Relaxed crystal structures

HfCuSi2 (P4/nmm), relaxed in r2SCAN+rVV10:
{"group": "P4/nmm", "origin": 2, "cell": {"a": 3.654, "c": 8.954}, "sites": [["Hf", "2c", 0.25, 0.25, 0.2343], ["Cu", "2b", 0.75, 0.25, 0.5], ["Si", "2a", 0.75, 0.25, 0], ["Si", "2c", 0.25, 0.25, 0.6706]]}

NaCuTe2 (P4/nmm), relaxed in r2SCAN+rVV10:
{"group": "P4/nmm", "origin": 2, "cell": {"a": 4.266, "c": 11.042}, "sites": [["Na", "2c", 0.25, 0.25, 0.243], ["Cu", "2b", 0.75, 0.25, 0.5], ["Te", "2a", 0.75, 0.25, 0], ["Te", "2c", 0.25, 0.25, 0.6419]]}

KCuTe2 (P4/nmm), relaxed in LDA:
{"group": "P4/nmm", "origin": 2, "cell": {"a": 4.254, "c": 11.898}, "sites": [["K", "2c", 0.25, 0.25, 0.2403], ["Cu", "2b", 0.75, 0.25, 0.5], ["Te", "2a", 0.75, 0.25, 0], ["Te", "2c", 0.25, 0.25, 0.6252]]}

LiCuTe2 (Pmm2), relaxed in r2SCAN+rVV10:
{"group": "Pmm2", "cell": {"a": 3.101, "b": 4.354, "c": 6.933}, "sites": [["Li", "1a", 0, 0, 0], ["Cu", "1d", 0.5, 0.5, 0.1099], ["Te", "1b", 0, 0.5, 0.7893], ["Te", "1c", 0.5, 0, 0.3281]]}

RbCuTe2 (P4/nmm), relaxed in r2SCAN+rVV10:
{"group": "P4/nmm", "origin": 2, "cell": {"a": 4.354, "c": 12.939}, "sites": [["Rb", "2c", 0.25, 0.25, 0.2376], ["Cu", "2b", 0.75, 0.25, 0.5], ["Te", "2a", 0.75, 0.25, 0], ["Te", "2c", 0.25, 0.25, 0.6157]]}

RbCuAu2 (P6/mmm), relaxed in r2SCAN+rVV10:
{"group": "P6/mmm", "cell": {"a": 4.584, "c": 5.962}, "sites": [["Rb", "1b", 0, 0, 0.5], ["Cu", "1a", 0, 0, 0], ["Au", "2c", "1/3", "2/3", 0]]}

BaCuTe2 (P4/nmm), relaxed in LDA:
{"group": "P4/nmm", "origin": 2, "cell": {"a": 4.537, "c": 10.529}, "sites": [["Ba", "2c", 0.25, 0.25, 0.2444], ["Cu", "2b", 0.75, 0.25, 0.5], ["Te", "2a", 0.75, 0.25, 0], ["Te", "2c", 0.25, 0.25, 0.6299]]}

KCuTe2 (I4/mmm), relaxed in r2SCAN+rVV10:
{"group": "I4/mmm", "cell": {"a": 4.334, "c": 24.441}, "sites": [["K", "4e", 0, 0, 0.1196], ["Cu", "4d", 0, 0.5, 0.25], ["Te", "4c", 0, 0.5, 0], ["Te", "4e", 0, 0, 0.3119]]}
